Relaxed point defects in C (Fd-3m)

Each is one defect in a periodic cell, named by the atoms that it adds and removes. Nearby atoms may have rearranged, and its site needn't be the most stable one. Unless it was free, the lattice is the bulk crystal's, which may come from another functional.

One C vacancy (C127, charge -2, atomic moments summing to 1.3 μB), loosely relaxed in r2SCAN:
127
Lattice="7.1207 -7.1207 0 7.1207 0 7.1207 0 -7.1207 7.1207" pbc="T T T"
C 4.895 -4.003 1.331
C 3.12 -2.232 1.331
C 6.622 -5.732 1.39
C 1.37 -0.507 1.401
C 7.587 -8.451 2.222
C 5.8 -6.667 2.214
C 4.008 -4.897 2.225
C 2.223 -3.114 2.227
C 6.682 -7.566 3.108
C 4.897 -5.792 3.117
C 8.456 -5.794 3.106
C 3.116 -4.007 3.112
C 6.681 -4.004 3.118
C 1.329 -2.234 3.126
C 4.896 -2.225 3.112
C 3.119 -0.438 3.122
C 7.572 -10.236 4.005
C 5.788 -8.453 4.003
C 9.346 -8.458 4.006
C 4.007 -6.67 4.002
C 7.565 -6.677 4
C 2.226 -4.894 4.004
C 5.784 -4.895 4.005
C 4.004 -3.115 4.005
C 6.679 -9.347 4.893
C 4.894 -7.566 4.895
C 8.457 -7.566 4.894
C 3.119 -5.793 4.887
C 6.676 -5.787 4.894
C 10.239 -5.787 4.894
C 1.329 -3.997 4.884
C 4.896 -4.006 4.897
C 8.458 -4.006 4.895
C 3.116 -2.224 4.898
C 6.681 -2.227 4.891
C 4.897 -0.438 4.892
C 7.587 -12.022 5.787
C 5.789 -10.239 5.788
C 9.344 -10.237 5.783
C 7.566 -8.457 5.785
C 11.129 -8.454 5.784
C 3.995 -8.448 5.792
C 5.781 -6.675 5.785
C 9.346 -6.677 5.785
C 2.204 -6.649 5.799
C 4.001 -4.897 5.784
C 7.564 -4.895 5.785
C 5.787 -3.114 5.785
C 1.369 -5.724 6.609
C 6.622 -0.498 6.619
C 6.685 -11.136 6.674
C 4.893 -9.347 6.673
C 8.458 -9.347 6.675
C 3.094 -7.558 6.682
C 6.675 -7.566 6.674
C 10.24 -7.566 6.676
C 4.891 -5.786 6.676
C 8.457 -5.785 6.674
C 12.028 -5.789 6.677
C 3.12 -3.999 6.679
C 6.676 -4.005 6.677
C 10.239 -4.003 6.674
C 4.895 -2.227 6.679
C 8.455 -2.213 6.685
C 9.324 -12.033 7.538
C 5.799 -12.028 7.572
C 4.007 -10.238 7.569
C 7.565 -10.242 7.564
C 11.128 -10.234 7.561
C 5.781 -8.456 7.564
C 9.346 -8.457 7.566
C 2.204 -8.439 7.592
C 12.919 -8.444 7.558
C 3.99 -6.676 7.565
C 7.564 -6.676 7.565
C 11.132 -6.676 7.565
C 5.781 -4.896 7.566
C 9.346 -4.894 7.564
C 7.565 -3.109 7.566
C 8.455 -11.138 8.446
C 3.094 -5.793 8.448
C 6.676 -9.347 8.453
C 10.239 -9.348 8.456
C 4.891 -7.565 8.454
C 8.457 -7.566 8.456
C 12.028 -7.562 8.453
C 6.675 -5.785 8.456
C 10.239 -5.786 8.454
C 4.893 -4.005 8.457
C 8.458 -4.005 8.455
C 6.685 -2.215 8.455
C 9.324 -13.823 9.331
C 7.563 -12.03 9.334
C 11.116 -12.024 9.338
C 5.787 -10.237 9.345
C 9.34 -10.242 9.34
C 12.91 -10.233 9.342
C 4.001 -8.455 9.347
C 7.564 -8.456 9.345
C 11.129 -8.452 9.343
C 5.781 -6.677 9.345
C 9.346 -6.675 9.345
C 7.566 -4.895 9.345
C 10.235 -11.129 10.232
C 8.458 -9.346 10.235
C 12.019 -9.345 10.234
C 6.676 -7.565 10.237
C 10.239 -7.565 10.237
C 4.894 -5.785 10.236
C 8.457 -5.786 10.236
C 6.678 -4.004 10.237
C 11.128 -13.802 11.128
C 9.342 -12.021 11.121
C 12.908 -12.019 11.128
C 7.566 -10.236 11.125
C 11.124 -10.236 11.125
C 5.784 -8.457 11.125
C 9.342 -8.451 11.13
C 7.565 -6.675 11.131
C 12.019 -11.127 12.017
C 10.235 -9.344 12.018
C 8.457 -7.558 12.024
C 6.682 -5.785 12.023
C 12.921 -13.805 12.916
C 11.129 -12.02 12.908
C 9.34 -10.23 12.911
C 7.563 -8.442 12.916

One C vacancy (C127, charge -4), loosely relaxed in r2SCAN:
127
Lattice="7.1207 -7.1207 0 7.1207 0 7.1207 0 -7.1207 7.1207" pbc="T T T"
C 4.887 -3.998 1.323
C 3.117 -2.229 1.322
C 6.615 -5.72 1.399
C 1.394 -0.5 1.388
C 7.596 -8.429 2.197
C 5.807 -6.643 2.204
C 4.006 -4.896 2.226
C 2.22 -3.111 2.226
C 6.685 -7.556 3.094
C 4.889 -5.799 3.123
C 8.451 -5.79 3.097
C 3.112 -4.007 3.112
C 6.687 -3.999 3.12
C 1.322 -2.228 3.12
C 4.896 -2.223 3.112
C 3.118 -0.431 3.117
C 7.576 -10.238 4.003
C 9.344 -8.455 4
C 5.794 -8.449 3.996
C 4.002 -6.668 4.006
C 7.565 -6.674 3.991
C 2.221 -4.894 4.008
C 5.783 -4.894 4.003
C 4.001 -3.115 4.005
C 6.681 -9.348 4.892
C 4.896 -7.566 4.891
C 8.456 -7.565 4.891
C 3.115 -5.798 4.891
C 6.676 -5.787 4.891
C 10.239 -5.787 4.893
C 1.323 -4.002 4.892
C 4.895 -4.008 4.897
C 8.458 -4.003 4.893
C 3.111 -2.223 4.898
C 6.688 -2.231 4.89
C 4.89 -0.433 4.887
C 7.595 -12.044 5.812
C 5.796 -10.244 5.792
C 9.344 -10.241 5.786
C 7.567 -8.456 5.785
C 11.126 -8.456 5.783
C 3.999 -8.448 5.792
C 5.782 -6.673 5.784
C 9.346 -6.678 5.784
C 2.202 -6.648 5.808
C 3.998 -4.897 5.785
C 7.563 -4.895 5.782
C 5.783 -3.115 5.783
C 1.393 -5.732 6.622
C 6.614 -0.511 6.611
C 6.685 -11.146 6.686
C 4.896 -9.349 6.673
C 8.457 -9.349 6.676
C 3.099 -7.56 6.682
C 6.674 -7.566 6.673
C 10.239 -7.566 6.675
C 4.891 -5.785 6.675
C 8.456 -5.785 6.673
C 12.038 -5.794 6.685
C 3.119 -4.002 6.689
C 6.677 -4.003 6.674
C 10.241 -4.005 6.676
C 4.889 -2.232 6.685
C 8.45 -2.21 6.679
C 9.324 -12.037 7.536
C 12.924 -8.436 7.533
C 5.805 -12.035 7.598
C 4.003 -10.234 7.572
C 7.565 -10.247 7.566
C 11.125 -10.236 7.557
C 5.783 -8.457 7.567
C 9.345 -8.456 7.564
C 2.203 -8.436 7.593
C 3.994 -6.676 7.565
C 7.564 -6.676 7.565
C 11.137 -6.676 7.565
C 5.784 -4.894 7.563
C 9.346 -4.895 7.565
C 7.565 -3.104 7.564
C 12.037 -7.556 8.446
C 3.1 -5.791 8.449
C 6.685 -2.205 8.444
C 8.451 -11.142 8.451
C 6.676 -9.349 8.456
C 10.24 -9.348 8.454
C 4.891 -7.566 8.455
C 8.457 -7.566 8.458
C 6.676 -5.783 8.457
C 10.239 -5.785 8.455
C 4.894 -4.004 8.456
C 8.457 -4.003 8.453
C 9.324 -13.825 9.322
C 7.534 -12.032 9.329
C 11.12 -12.025 9.339
C 5.781 -10.238 9.346
C 9.339 -10.241 9.339
C 12.914 -10.227 9.336
C 3.998 -8.456 9.345
C 7.563 -8.457 9.346
C 11.134 -8.448 9.336
C 5.784 -6.677 9.345
C 9.348 -6.674 9.346
C 7.568 -4.894 9.348
C 10.237 -11.128 10.232
C 8.457 -9.347 10.238
C 12.021 -9.342 10.231
C 6.676 -7.566 10.239
C 10.24 -7.565 10.237
C 4.897 -5.787 10.239
C 8.456 -5.789 10.239
C 6.676 -4.003 10.236
C 11.123 -13.804 11.126
C 9.34 -12.022 11.118
C 12.914 -12.023 11.135
C 7.56 -10.237 11.125
C 11.128 -10.236 11.125
C 5.783 -8.457 11.128
C 9.341 -8.449 11.133
C 7.564 -6.678 11.139
C 12.021 -11.13 12.021
C 10.237 -9.345 12.018
C 8.451 -7.562 12.032
C 6.684 -5.796 12.037
C 12.927 -13.829 12.928
C 11.134 -12.026 12.914
C 9.34 -10.23 12.913
C 7.534 -8.439 12.922

One C vacancy (C127, charge -1, atomic moments summing to 0.6 μB), loosely relaxed in r2SCAN:
127
Lattice="7.1207 -7.1207 0 7.1207 0 7.1207 0 -7.1207 7.1207" pbc="T T T"
C 4.89 -4 1.332
C 3.123 -2.233 1.331
C 6.596 -5.712 1.409
C 1.415 -0.525 1.412
C 7.572 -8.452 2.22
C 5.787 -6.669 2.22
C 4.004 -4.895 2.225
C 2.224 -3.113 2.225
C 6.68 -7.562 3.108
C 4.888 -5.789 3.122
C 8.453 -5.79 3.107
C 3.114 -4.005 3.113
C 6.677 -3.999 3.12
C 1.331 -2.233 3.123
C 4.896 -2.224 3.113
C 3.123 -0.442 3.122
C 7.568 -10.24 4.008
C 5.787 -8.454 4.001
C 9.345 -8.457 4.003
C 4.001 -6.673 4.006
C 7.564 -6.676 4
C 2.224 -4.895 4.004
C 5.783 -4.895 4.005
C 4.004 -3.115 4.004
C 6.677 -9.347 4.893
C 4.896 -7.565 4.892
C 8.457 -7.566 4.893
C 3.117 -5.788 4.892
C 6.676 -5.786 4.893
C 10.236 -5.786 4.893
C 1.332 -4.006 4.893
C 4.896 -4.005 4.895
C 8.456 -4.006 4.893
C 3.115 -2.225 4.895
C 6.678 -2.226 4.892
C 4.895 -0.442 4.893
C 7.576 -12.031 5.797
C 5.788 -10.24 5.786
C 9.344 -10.237 5.784
C 4.002 -8.452 5.785
C 7.565 -8.457 5.784
C 11.126 -8.455 5.785
C 2.213 -6.664 5.796
C 5.784 -6.675 5.784
C 9.345 -6.676 5.784
C 4.004 -4.896 5.784
C 7.564 -4.895 5.784
C 5.785 -3.115 5.785
C 1.374 -5.752 6.63
C 6.635 -0.484 6.629
C 6.681 -11.134 6.678
C 4.896 -9.347 6.673
C 8.456 -9.347 6.675
C 3.11 -7.562 6.676
C 6.676 -7.566 6.673
C 10.237 -7.565 6.675
C 4.895 -5.786 6.675
C 8.457 -5.785 6.674
C 12.022 -5.788 6.678
C 3.118 -4.004 6.675
C 6.677 -4.004 6.675
C 10.236 -4.005 6.673
C 4.893 -2.227 6.677
C 8.454 -2.218 6.678
C 5.789 -12.021 7.57
C 9.33 -12.033 7.552
C 4.005 -10.237 7.564
C 7.564 -10.241 7.565
C 11.125 -10.236 7.56
C 2.221 -8.451 7.57
C 5.784 -8.456 7.564
C 9.345 -8.457 7.564
C 12.92 -8.44 7.556
C 4.001 -6.676 7.564
C 7.565 -6.676 7.564
C 11.129 -6.675 7.565
C 5.784 -4.895 7.564
C 9.345 -4.895 7.564
C 7.565 -3.11 7.565
C 8.454 -11.134 8.449
C 3.109 -5.788 8.45
C 6.676 -9.347 8.454
C 10.237 -9.347 8.453
C 4.895 -7.566 8.454
C 8.457 -7.566 8.455
C 12.023 -7.563 8.451
C 6.676 -5.785 8.455
C 10.237 -5.785 8.454
C 4.895 -4.004 8.453
C 8.457 -4.003 8.455
C 6.68 -2.218 8.451
C 9.34 -13.802 9.338
C 7.56 -12.023 9.337
C 11.122 -12.019 9.34
C 5.783 -10.236 9.345
C 9.343 -10.24 9.341
C 12.907 -10.233 9.341
C 4.003 -8.456 9.345
C 7.564 -8.456 9.344
C 11.127 -8.454 9.342
C 5.784 -6.676 9.344
C 9.345 -6.675 9.345
C 7.565 -4.895 9.345
C 10.236 -11.127 10.233
C 8.457 -9.346 10.234
C 12.018 -9.345 10.233
C 6.676 -7.565 10.235
C 10.237 -7.566 10.235
C 4.896 -5.785 10.235
C 8.456 -5.786 10.236
C 6.677 -4.005 10.235
C 11.129 -13.797 11.128
C 9.342 -12.018 11.121
C 12.908 -12.018 11.128
C 7.564 -10.233 11.126
C 11.125 -10.236 11.124
C 5.784 -8.455 11.124
C 9.343 -8.454 11.128
C 7.565 -6.676 11.128
C 12.018 -11.127 12.016
C 10.237 -9.345 12.016
C 8.455 -7.562 12.021
C 6.681 -5.789 12.021
C 12.92 -13.803 12.919
C 11.127 -12.019 12.906
C 9.342 -10.233 12.906
C 7.559 -8.441 12.919

One C vacancy (C127, charge -3, atomic moments summing to 0.7 μB), loosely relaxed in r2SCAN:
127
Lattice="7.1207 -7.1207 0 7.1207 0 7.1207 0 -7.1207 7.1207" pbc="T T T"
C 4.89 -4.003 1.326
C 3.123 -2.231 1.327
C 6.603 -5.752 1.374
C 1.398 -0.498 1.395
C 7.599 -8.433 2.208
C 5.792 -6.66 2.21
C 4.004 -4.897 2.225
C 2.224 -3.112 2.225
C 6.683 -7.562 3.099
C 4.891 -5.797 3.118
C 8.455 -5.797 3.098
C 3.113 -4.007 3.113
C 6.682 -4.009 3.112
C 1.327 -2.23 3.122
C 4.898 -2.225 3.114
C 3.124 -0.433 3.121
C 7.577 -10.237 4.004
C 5.793 -8.452 4
C 9.347 -8.455 4.002
C 4.006 -6.668 4.002
C 7.565 -6.677 3.995
C 2.225 -4.895 4.007
C 5.784 -4.897 4.002
C 4.003 -3.115 4.005
C 6.681 -9.35 4.893
C 4.896 -7.567 4.892
C 8.456 -7.566 4.892
C 3.124 -5.797 4.888
C 6.677 -5.787 4.892
C 10.236 -5.786 4.891
C 1.327 -4 4.889
C 4.898 -4.006 4.895
C 8.457 -4.002 4.895
C 3.113 -2.224 4.897
C 6.682 -2.222 4.898
C 4.891 -0.434 4.891
C 7.599 -12.039 5.802
C 5.793 -10.245 5.789
C 9.346 -10.241 5.785
C 7.566 -8.457 5.784
C 11.125 -8.455 5.784
C 4.001 -8.449 5.792
C 5.784 -6.675 5.784
C 9.344 -6.676 5.783
C 2.212 -6.643 5.803
C 4.003 -4.896 5.783
C 7.563 -4.894 5.784
C 5.784 -3.112 5.786
C 1.397 -5.733 6.615
C 6.602 -0.479 6.636
C 6.687 -11.147 6.68
C 8.457 -9.35 6.674
C 4.898 -9.35 6.674
C 3.104 -7.558 6.68
C 6.676 -7.567 6.674
C 10.235 -7.566 6.675
C 4.895 -5.786 6.675
C 8.456 -5.784 6.674
C 12.02 -5.789 6.675
C 3.124 -4.001 6.684
C 6.677 -4.002 6.676
C 10.235 -4.001 6.675
C 4.89 -2.228 6.682
C 8.45 -2.202 6.687
C 9.333 -12.038 7.536
C 5.79 -12.033 7.577
C 4.006 -10.238 7.569
C 7.565 -10.248 7.564
C 11.127 -10.233 7.561
C 5.784 -8.457 7.566
C 9.343 -8.459 7.565
C 2.213 -8.434 7.594
C 12.909 -8.439 7.553
C 3.998 -6.676 7.565
C 7.564 -6.676 7.565
C 11.127 -6.676 7.565
C 5.784 -4.894 7.564
C 9.343 -4.893 7.565
C 7.565 -3.103 7.566
C 8.451 -11.148 8.443
C 6.688 -2.204 8.45
C 6.677 -9.35 8.455
C 10.234 -9.351 8.455
C 4.895 -7.566 8.456
C 8.457 -7.567 8.457
C 12.02 -7.562 8.455
C 3.104 -5.793 8.451
C 6.677 -5.784 8.457
C 10.235 -5.786 8.455
C 4.897 -4.002 8.456
C 8.457 -4.002 8.455
C 9.332 -13.829 9.327
C 7.551 -12.05 9.318
C 11.122 -12.023 9.338
C 5.784 -10.24 9.344
C 9.337 -10.248 9.339
C 12.913 -10.226 9.34
C 4.003 -8.456 9.347
C 7.563 -8.457 9.346
C 11.124 -8.454 9.342
C 5.784 -6.676 9.346
C 9.344 -6.676 9.347
C 7.567 -4.894 9.347
C 10.236 -11.13 10.232
C 8.456 -9.349 10.236
C 12.019 -9.343 10.234
C 6.676 -7.565 10.238
C 10.237 -7.566 10.24
C 4.897 -5.785 10.238
C 8.457 -5.786 10.239
C 6.679 -4.002 10.236
C 11.127 -13.803 11.128
C 9.337 -12.021 11.118
C 12.914 -12.021 11.131
C 7.561 -10.236 11.125
C 11.125 -10.236 11.125
C 5.784 -8.455 11.129
C 9.337 -8.45 11.133
C 7.564 -6.675 11.136
C 12.019 -11.129 12.017
C 10.236 -9.342 12.018
C 8.456 -7.554 12.032
C 6.683 -5.79 12.032
C 12.913 -13.814 12.92
C 11.124 -12.019 12.908
C 9.337 -10.224 12.912
C 7.55 -8.421 12.932

One interstitial C atom (C129, charge +2), loosely relaxed in r2SCAN:
129
Lattice="7.1207 -7.1207 0 7.1207 0 7.1207 0 -7.1207 7.1207" pbc="T T T"
C 7.56 -6.668 1.085
C 4.897 -4.007 1.34
C 3.113 -2.223 1.34
C 6.625 -5.725 1.522
C 1.391 -0.49 1.507
C 4.003 -4.898 2.226
C 2.222 -3.116 2.227
C 7.544 -8.501 2.308
C 5.735 -6.691 2.312
C 4.876 -5.782 3.147
C 3.12 -4.002 3.108
C 6.673 -3.984 3.149
C 1.344 -2.243 3.145
C 4.892 -2.229 3.107
C 3.135 -0.45 3.148
C 6.658 -7.58 3.175
C 8.471 -5.77 3.174
C 7.553 -10.235 4.004
C 5.771 -8.468 4.036
C 9.348 -8.46 4.028
C 4.003 -6.683 4.004
C 7.563 -6.675 4.041
C 2.227 -4.892 3.983
C 5.78 -4.89 4.026
C 4.005 -3.116 4.005
C 6.673 -9.352 4.911
C 4.888 -7.567 4.91
C 8.458 -7.568 4.915
C 3.135 -5.781 4.862
C 6.672 -5.782 4.915
C 10.242 -5.784 4.909
C 1.343 -3.986 4.864
C 4.892 -4.003 4.903
C 8.455 -3.998 4.908
C 3.12 -2.23 4.902
C 6.673 -2.247 4.861
C 4.874 -0.45 4.862
C 7.544 -11.969 5.7
C 2.273 -6.691 5.698
C 5.777 -10.24 5.79
C 9.342 -10.235 5.784
C 3.998 -8.46 5.79
C 7.563 -8.459 5.797
C 11.123 -8.454 5.784
C 5.78 -6.676 5.797
C 9.347 -6.674 5.796
C 4.002 -4.897 5.782
C 7.565 -4.892 5.797
C 5.785 -3.115 5.782
C 1.388 -5.741 6.501
C 6.623 -0.505 6.487
C 6.683 -11.131 6.673
C 4.892 -9.347 6.68
C 8.456 -9.35 6.679
C 3.11 -7.556 6.672
C 6.673 -7.568 6.681
C 10.239 -7.567 6.678
C 4.891 -5.783 6.677
C 8.456 -5.785 6.681
C 12.02 -5.796 6.671
C 3.111 -4.008 6.671
C 6.673 -4.003 6.677
C 10.236 -4.001 6.68
C 4.897 -2.223 6.671
C 8.444 -2.219 6.671
C 0.435 -6.685 6.924
C 5.797 -12.029 7.572
C 9.331 -12.032 7.562
C 4.003 -10.236 7.567
C 7.563 -10.241 7.566
C 11.123 -10.236 7.564
C 5.781 -8.458 7.566
C 9.347 -8.458 7.564
C 2.212 -8.442 7.569
C 12.918 -8.443 7.558
C 4.001 -6.675 7.565
C 7.563 -6.676 7.565
C 11.128 -6.675 7.565
C 5.781 -4.894 7.565
C 9.346 -4.893 7.565
C 7.563 -3.112 7.565
C 8.457 -7.568 8.449
C 6.674 -5.784 8.449
C 4.892 -4.003 8.45
C 8.445 -11.132 8.46
C 6.674 -9.349 8.452
C 10.237 -9.349 8.451
C 4.891 -7.568 8.452
C 12.02 -7.556 8.458
C 3.111 -5.795 8.46
C 10.238 -5.784 8.452
C 8.457 -4.002 8.452
C 6.684 -2.221 8.456
C 11.121 -12.012 9.341
C 5.786 -10.236 9.348
C 9.347 -10.241 9.341
C 12.899 -10.232 9.34
C 4.004 -8.454 9.348
C 7.564 -8.46 9.334
C 11.129 -8.461 9.341
C 5.78 -6.675 9.333
C 9.347 -6.678 9.333
C 7.562 -4.891 9.333
C 9.394 -13.782 9.432
C 7.576 -11.966 9.435
C 10.235 -11.127 10.238
C 8.456 -9.352 10.221
C 12.015 -9.347 10.239
C 6.672 -7.569 10.215
C 10.241 -7.568 10.221
C 4.889 -5.785 10.221
C 8.459 -5.782 10.215
C 6.673 -3.999 10.22
C 11.123 -13.79 11.125
C 12.891 -12.004 11.094
C 7.566 -10.235 11.125
C 11.122 -10.236 11.125
C 5.78 -8.461 11.103
C 9.355 -8.467 11.095
C 7.564 -6.675 11.089
C 9.355 -12.005 11.157
C 12.015 -11.125 12.012
C 10.235 -9.346 12.013
C 8.47 -7.581 11.956
C 6.657 -5.77 11.955
C 12.854 -13.781 12.816
C 7.576 -8.506 12.815
C 11.128 -12.01 12.91
C 9.346 -10.23 12.91

One interstitial C atom (C129, charge -2), loosely relaxed in r2SCAN:
129
Lattice="7.1207 -7.1207 0 7.1207 0 7.1207 0 -7.1207 7.1207" pbc="T T T"
C 0.446 -0.191 0.445
C 4.872 -3.949 1.33
C 3.139 -2.259 1.33
C 6.641 -5.548 1.366
C 1.366 -0.666 1.374
C 5.832 -6.636 2.175
C 4.01 -4.878 2.222
C 2.228 -3.131 2.232
C 7.58 -8.54 2.268
C 6.697 -7.556 3.083
C 4.907 -5.77 3.103
C 8.432 -5.774 3.082
C 3.118 -4.006 3.115
C 6.68 -3.951 3.137
C 1.329 -2.261 3.141
C 4.892 -2.205 3.117
C 3.102 -0.44 3.103
C 7.567 -10.226 4.005
C 9.341 -8.454 4.001
C 5.784 -8.432 3.988
C 4.002 -6.651 4.004
C 7.562 -6.665 3.985
C 2.221 -4.877 4.008
C 5.785 -4.878 3.998
C 4.003 -3.106 4.004
C 6.672 -9.319 4.883
C 8.455 -7.552 4.882
C 4.887 -7.549 4.889
C 3.103 -5.77 4.907
C 6.673 -5.78 4.881
C 10.241 -5.784 4.89
C 4.893 -4.006 4.891
C 8.455 -4.013 4.882
C 1.331 -3.949 4.868
C 6.679 -2.261 4.87
C 3.119 -2.205 4.893
C 4.906 -0.44 4.905
C 7.581 -11.91 5.74
C 5.776 -10.193 5.78
C 9.35 -10.198 5.777
C 11.131 -8.453 5.786
C 3.984 -8.432 5.788
C 7.562 -8.431 5.777
C 5.776 -6.662 5.779
C 9.349 -6.67 5.78
C 2.171 -6.633 5.834
C 3.999 -4.877 5.786
C 7.562 -4.9 5.775
C 5.776 -3.132 5.778
C 1.366 -5.542 6.635
C 6.642 -0.665 6.642
C 6.663 -11.051 6.664
C 4.882 -9.318 6.673
C 8.458 -9.311 6.671
C 3.08 -7.556 6.699
C 10.249 -7.552 6.673
C 6.67 -7.548 6.671
C 4.882 -5.78 6.674
C 8.457 -5.784 6.671
C 12.049 -5.776 6.698
C 3.138 -3.952 6.679
C 6.672 -4.019 6.671
C 10.247 -4.013 6.674
C 4.871 -2.262 6.68
C 8.465 -2.28 6.664
C 9.38 -11.912 7.544
C 12.864 -8.539 7.546
C 7.556 -13.141 7.553
C 5.743 -11.914 7.584
C 4.003 -10.226 7.57
C 7.562 -10.184 7.565
C 11.122 -10.226 7.559
C 2.26 -8.541 7.587
C 5.774 -8.431 7.565
C 9.352 -8.431 7.564
C 3.982 -6.666 7.565
C 7.563 -6.666 7.566
C 11.144 -6.666 7.565
C 5.774 -4.898 7.563
C 9.352 -4.901 7.565
C 7.563 -3.148 7.565
C 12.049 -7.556 8.431
C 3.081 -5.776 8.432
C 8.465 -11.052 8.466
C 6.671 -9.312 8.458
C 10.247 -9.318 8.456
C 4.882 -7.551 8.456
C 8.459 -7.549 8.459
C 6.67 -5.782 8.458
C 10.248 -5.78 8.456
C 4.883 -4.012 8.456
C 8.459 -4.021 8.458
C 6.663 -2.279 8.465
C 9.293 -13.82 9.297
C 11.106 -12.019 9.342
C 3.998 -8.454 9.344
C 11.141 -8.431 9.342
C 7.543 -11.913 9.382
C 12.897 -10.259 9.351
C 5.776 -10.199 9.351
C 9.349 -10.191 9.351
C 7.561 -8.431 9.354
C 5.777 -6.67 9.35
C 9.349 -6.662 9.351
C 7.563 -4.9 9.353
C 10.229 -11.115 10.231
C 8.455 -9.318 10.247
C 12.018 -9.338 10.231
C 6.673 -7.552 10.249
C 10.241 -7.549 10.241
C 4.89 -5.782 10.24
C 8.456 -5.78 10.247
C 6.673 -4.012 10.246
C 11.124 -13.8 11.124
C 9.341 -12.021 11.109
C 12.906 -12.019 11.142
C 7.557 -10.227 11.124
C 11.123 -10.227 11.125
C 5.784 -8.454 11.132
C 9.34 -8.432 11.143
C 7.562 -6.666 11.144
C 12.018 -11.114 12.02
C 10.231 -9.339 12.019
C 8.431 -7.557 12.048
C 6.698 -5.774 12.048
C 11.14 -12.021 12.908
C 9.349 -10.26 12.899
C 7.543 -8.542 12.866
C 12.955 -13.816 12.957

One interstitial C atom (C129, charge +1, atomic moments summing to 0.7 μB), loosely relaxed in r2SCAN:
129
Lattice="7.1207 -7.1207 0 7.1207 0 7.1207 0 -7.1207 7.1207" pbc="T T T"
C 7.558 -6.673 1.084
C 4.902 -4.007 1.338
C 3.107 -2.223 1.338
C 6.654 -5.701 1.535
C 1.355 -0.525 1.53
C 4.008 -4.897 2.227
C 2.221 -3.118 2.229
C 7.559 -8.518 2.32
C 5.753 -6.676 2.303
C 4.88 -5.782 3.147
C 3.119 -4.003 3.106
C 4.891 -2.228 3.106
C 3.129 -0.449 3.145
C 6.663 -7.584 3.174
C 8.467 -5.768 3.174
C 6.676 -3.976 3.155
C 1.335 -2.254 3.154
C 7.561 -10.236 4.005
C 5.771 -8.464 4.035
C 9.348 -8.463 4.028
C 4.002 -6.676 4.005
C 7.563 -6.676 4.04
C 2.227 -4.889 3.982
C 5.779 -4.889 4.027
C 4.003 -3.115 4.005
C 6.672 -9.352 4.908
C 4.883 -7.566 4.91
C 8.459 -7.569 4.915
C 3.129 -5.782 4.864
C 6.671 -5.783 4.915
C 10.247 -5.786 4.91
C 1.335 -3.977 4.856
C 4.891 -4.003 4.904
C 8.458 -4 4.908
C 6.676 -2.254 4.855
C 3.119 -2.228 4.904
C 4.88 -0.448 4.863
C 7.559 -11.954 5.689
C 2.252 -6.676 5.707
C 5.778 -10.237 5.792
C 9.341 -10.234 5.781
C 3.989 -8.455 5.793
C 7.561 -8.459 5.796
C 11.128 -8.455 5.782
C 5.776 -6.676 5.797
C 9.35 -6.675 5.797
C 3.998 -4.897 5.782
C 7.565 -4.893 5.796
C 5.785 -3.118 5.781
C 1.355 -5.706 6.48
C 6.653 -0.529 6.475
C 6.687 -11.126 6.668
C 4.887 -9.345 6.68
C 8.458 -9.346 6.678
C 3.092 -7.552 6.677
C 6.671 -7.567 6.681
C 10.245 -7.567 6.678
C 4.885 -5.785 6.678
C 8.459 -5.785 6.681
C 12.039 -5.8 6.677
C 3.107 -4.008 6.672
C 6.673 -4.005 6.678
C 10.243 -4.006 6.68
C 4.902 -2.224 6.672
C 8.443 -2.225 6.668
C 0.438 -6.679 6.925
C 5.813 -12.027 7.58
C 9.314 -12.029 7.551
C 4.003 -10.235 7.57
C 7.563 -10.236 7.565
C 11.123 -10.236 7.56
C 5.777 -8.457 7.566
C 9.35 -8.457 7.564
C 2.193 -8.443 7.579
C 12.934 -8.445 7.55
C 3.989 -6.676 7.565
C 7.563 -6.676 7.565
C 11.138 -6.675 7.565
C 5.777 -4.895 7.564
C 9.349 -4.895 7.566
C 7.563 -3.116 7.565
C 8.459 -7.567 8.449
C 6.671 -5.785 8.449
C 8.443 -11.126 8.463
C 6.673 -9.346 8.452
C 10.243 -9.345 8.45
C 4.885 -7.567 8.452
C 12.039 -7.551 8.453
C 3.092 -5.8 8.453
C 10.245 -5.784 8.452
C 4.887 -4.006 8.45
C 8.458 -4.005 8.453
C 6.687 -2.226 8.462
C 11.109 -12.016 9.337
C 5.786 -10.234 9.349
C 9.349 -10.238 9.338
C 12.899 -10.234 9.338
C 3.998 -8.455 9.348
C 7.565 -8.458 9.334
C 11.139 -8.456 9.337
C 5.776 -6.675 9.333
C 9.351 -6.676 9.333
C 7.561 -4.893 9.335
C 9.373 -13.796 9.423
C 7.568 -11.953 9.444
C 10.233 -11.126 10.238
C 8.458 -9.352 10.221
C 12.017 -9.346 10.238
C 6.671 -7.568 10.215
C 10.247 -7.566 10.219
C 4.883 -5.785 10.22
C 8.459 -5.782 10.215
C 6.672 -3.999 10.222
C 11.123 -13.796 11.125
C 12.891 -12.008 11.095
C 7.565 -10.236 11.126
C 11.123 -10.236 11.125
C 5.779 -8.463 11.103
C 9.356 -8.464 11.094
C 7.563 -6.675 11.09
C 9.356 -12.008 11.157
C 12.017 -11.125 12.013
C 10.233 -9.346 12.013
C 8.467 -7.583 11.955
C 6.662 -5.767 11.956
C 12.874 -13.796 12.827
C 7.568 -8.518 12.807
C 11.139 -12.016 12.913
C 9.348 -10.234 12.913
